Relaxed surfaces of Cr3Ge2Cl3O7 (R3m)

Miller indices refer to the conventional cell with roughly a = 5.9 Å, c = 24.9 Å. A slab's termination, or an adsorbate's site, needn't be the most stable one. Unless it was free, the lattice is the bulk crystal's, which may come from another functional.

A (0001) slab (12 Cl, 12 Cr, 8 Ge and 28 O atoms), relaxed in r2SCAN+rVV10+U with the first 10 atoms held:
60
Lattice="5.8584 0 0 0 10.1011 0 0 0 29.3635" pbc="T T F"
Ge 0 0.073 12.507
Cl 2.929 1.764 12.539
Ge 2.929 5.123 12.507
Cl 0 6.814 12.539
Cl 0 0.063 14.602
Cl 2.929 5.114 14.602
Cl 0 3.438 14.761
Cl 2.929 8.488 14.761
Ge 0 3.459 16.858
Ge 2.929 8.509 16.858
Cl 0 0.043 7.139
Cl 2.929 5.094 7.139
Ge 0 0.067 9.237
Ge 2.929 5.118 9.237
O 1.458 0.915 9.815
O 4.4 0.915 9.815
O 2.929 3.433 9.832
O 1.471 5.966 9.815
O 4.387 5.966 9.815
O 0 8.484 9.832
O 0 3.449 9.923
O 2.929 8.5 9.923
Cr 2.929 0.052 10.863
Cr 1.427 2.62 10.859
Cr 4.432 2.62 10.859
Cr 0 5.102 10.863
Cr 1.503 7.671 10.859
Cr 4.356 7.671 10.859
O 0 1.761 11.946
O 1.461 4.288 11.942
O 4.397 4.288 11.942
O 2.929 6.812 11.946
O 1.468 9.339 11.942
O 4.39 9.339 11.942
O 1.458 4.306 17.443
O 4.401 4.306 17.443
O 1.472 9.357 17.443
O 4.387 9.357 17.443
O 0 1.774 17.459
O 2.929 1.79 17.546
O 0 6.841 17.546
O 2.929 6.824 17.459
Cr 1.504 0.961 18.485
Cr 4.355 0.961 18.485
Cr 2.929 3.443 18.489
Cr 1.426 6.012 18.485
Cr 4.433 6.012 18.485
Cr 0 8.493 18.489
O 2.929 0.103 19.574
O 1.469 2.628 19.57
O 4.389 2.628 19.57
O 0 5.154 19.574
O 1.46 7.679 19.57
O 4.398 7.679 19.57
Ge 0 3.464 20.123
Ge 2.929 8.514 20.123
Cl 0 0.105 20.161
Cl 2.929 5.156 20.161
Cl 0 3.455 22.23
Cl 2.929 8.506 22.23

A (10-17) slab (18 Cl, 18 Cr, 12 Ge and 42 O atoms, net moment 0.4 μB), relaxed in r2SCAN+rVV10+U with the first 53 atoms held:
90
Lattice="5.8584 0 0 -2.9292 14.0138 0 0 0 34.2849" pbc="T T F"
O 1.47 2.921 12.601
O 4.389 2.921 12.601
Cl 0 7.882 12.633
Cl 0 11.924 12.605
Cr 0 1.624 13.013
Cl 2.929 9.375 13.411
O 1.462 0.357 13.472
O 4.396 0.357 13.472
O 0 5.022 13.983
O 2.929 4.989 14.069
Ge 2.929 0.747 14.405
Cr 1.503 3.781 14.407
Cr 4.355 3.781 14.407
Ge 0 6.759 14.405
O 2.929 2.471 14.847
O -1.46 7.159 15.348
O 1.46 7.159 15.348
Cl 0 2.148 15.352
Cl 2.929 12.12 15.38
Cr 2.929 5.862 15.76
O 1.467 4.596 16.218
O 4.391 4.596 16.218
Cl 0 13.613 16.158
O 2.929 9.26 16.729
O 0 9.227 16.815
Ge 0 4.985 17.151
Cr -1.426 8.02 17.153
Cr 1.426 8.02 17.153
Ge 2.929 10.997 17.151
O 0 6.71 17.593
Cl 2.929 2.345 18.127
Cl 2.929 6.387 18.098
O -1.47 11.398 18.095
O 1.47 11.398 18.095
Cr 0 10.101 18.507
Cl 0 3.838 18.905
O -1.462 8.834 18.965
O 1.462 8.834 18.965
O 0 13.499 19.476
O 2.929 13.465 19.562
Ge 2.929 1.222 19.898
Ge 2.929 9.224 19.898
Cr -1.503 12.258 19.9
Cr 1.503 12.258 19.9
O 2.929 10.948 20.34
O 1.47 1.622 20.841
O 4.389 1.622 20.841
Cl 0 10.625 20.845
Cl 0 6.583 20.874
Cr 0 0.325 21.253
Cl 2.929 8.076 21.652
O -1.467 13.072 21.712
O 1.467 13.072 21.712
Cl 2.929 13.638 7.206
O 2.929 10.675 8.4
O 0 10.712 8.567
O 0 8.268 8.816
Cr -1.394 9.404 8.869
Cr 1.394 9.404 8.869
Ge 2.929 12.371 8.885
Cl 2.929 7.658 9.005
Cl 2.929 3.678 9.898
O -1.476 12.737 9.866
O 1.476 12.737 9.866
Cr 0 11.455 10.258
O -1.474 10.123 10.679
O 1.474 10.123 10.679
O 2.929 0.792 11.242
O 0 0.754 11.33
Ge 2.929 2.527 11.648
Ge 2.929 10.509 11.627
Cr -1.505 13.557 11.656
Cr 1.505 13.557 11.656
O 2.929 12.232 12.096
O 0 3.635 22.227
O 2.929 3.627 22.356
Ge 0 5.399 22.541
Ge 0 13.424 22.64
Cr 1.513 2.417 22.686
Cr 4.346 2.417 22.686
O 2.929 1.118 23.129
Cl 0 0.803 23.598
O 1.253 5.558 23.795
O 4.605 5.558 23.795
Cr 2.929 4.48 24.081
Cl 0 12.229 24.375
O 1.458 3.21 24.554
O 4.4 3.21 24.554
Ge 0 4.237 24.835
Cl 0 4.979 26.808

A (10-14) slab (24 Cl, 24 Cr, 16 Ge and 56 O atoms, net moment 0.4 μB), relaxed in r2SCAN+rVV10+U with the first 44 atoms held:
120
Lattice="11.677 0 0 5.8331 10.1935 0 0 0 30.5961" pbc="T T F"
Ge 5.735 1.024 12.314
Ge 11.574 1.024 12.314
O 1.356 1.144 13.339
O 7.194 1.144 13.339
O 4.268 1.15 13.321
O 10.107 1.15 13.321
Cr 8.644 9.974 13.355
Cr 14.483 9.974 13.355
O 7.183 8.633 13.468
O 10.104 8.633 13.474
O 13.022 8.633 13.468
O 15.942 8.633 13.474
Ge 5.725 8.771 14.483
Ge 11.564 8.771 14.483
Cl 8.652 5.964 14.718
Cl 14.491 5.964 14.718
O 2.794 2.839 15.222
O 8.632 2.839 15.222
Cr 1.303 1.507 15.299
Cr 4.279 1.497 15.293
Cr 7.142 1.507 15.299
Cr 10.117 1.497 15.293
O 5.709 2.753 15.286
O 11.547 2.753 15.286
O 5.716 0.125 15.366
O 11.555 0.125 15.366
Cl 8.631 9.866 15.765
Cl 14.47 9.866 15.765
Cl 5.733 7.207 15.878
Cl 11.571 7.207 15.878
Ge 2.796 4.389 16.103
Ge 8.634 4.389 16.103
Cr 5.71 3.146 17.144
Cr 11.549 3.146 17.144
O 4.255 4.51 17.128
O 7.168 4.516 17.11
O 10.094 4.51 17.128
O 13.006 4.516 17.11
O 1.332 1.804 17.263
O 4.249 1.805 17.257
O 7.17 1.804 17.263
O 10.088 1.805 17.257
Ge 2.791 1.943 18.272
Ge 8.63 1.943 18.272
Cl 2.832 3.513 7.137
Cl 8.671 3.517 7.131
O 5.752 4.154 7.184
O 11.59 4.153 7.184
Cl 8.695 9.806 7.339
Cl 14.534 9.804 7.337
O 8.671 6.597 7.514
O 14.51 6.595 7.514
Cr 4.353 5.221 7.569
Cr 7.15 5.223 7.568
Cr 10.192 5.223 7.568
Cr 12.989 5.222 7.569
O 5.752 6.556 7.679
O 11.591 6.556 7.679
Ge 8.673 8.058 8.501
Ge 14.511 8.057 8.5
O 4.278 5.353 9.513
O 7.22 5.353 9.514
O 10.117 5.353 9.513
O 13.059 5.353 9.515
Cr 5.752 6.74 9.514
Cr 11.591 6.74 9.514
O 7.214 8.089 9.54
O 13.053 8.089 9.54
O 10.123 8.078 9.56
O 15.961 8.077 9.56
Ge 8.668 5.462 10.538
Ge 14.507 5.462 10.538
Cl 5.754 2.501 10.826
Cl 11.593 2.501 10.826
O 8.65 6.957 11.52
O 14.489 6.957 11.521
Cr 7.215 8.335 11.491
Cr 10.072 8.346 11.498
Cr 13.054 8.335 11.491
Cr 15.91 8.346 11.498
O 8.643 9.598 11.512
O 14.481 9.598 11.512
O 5.728 9.661 11.462
O 11.566 9.661 11.462
Cl 2.835 3.879 11.924
Cl 8.674 3.879 11.923
Cl 5.733 6.494 11.928
Cl 11.572 6.494 11.928
Cl 5.404 9.384 18.451
Cl 11.272 9.399 18.474
O 5.723 6.184 18.922
O 11.576 6.2 18.927
O 8.626 6.107 18.995
O 14.481 6.114 19.028
O 2.778 3.502 19.148
Cr 4.198 4.845 19.066
Cr 7.198 4.881 19.059
Cr 10.024 4.869 19.063
Cr 13.03 4.877 19.057
O 8.622 3.5 19.151
Cl 5.716 3.063 19.568
Cl 11.56 3.078 19.569
Ge 5.939 7.798 19.686
Ge 11.804 7.808 19.7
Cl 2.679 0.5 19.79
Cl 8.526 0.508 19.798
O 13.302 8.047 20.534
O 7.391 8.054 20.57
Cr 14.485 6.63 20.826
Cr 8.638 6.659 20.885
O 4.081 5.049 21.078
O 9.943 5.073 21.079
O 7.061 5.399 21.087
O 12.929 5.422 21.072
O 4.74 7.483 21.051
O 10.666 7.518 21.101
Ge 5.489 5.896 21.695
Ge 11.345 5.909 21.703
Cl 5.533 6.033 23.797
Cl 11.453 5.976 23.805
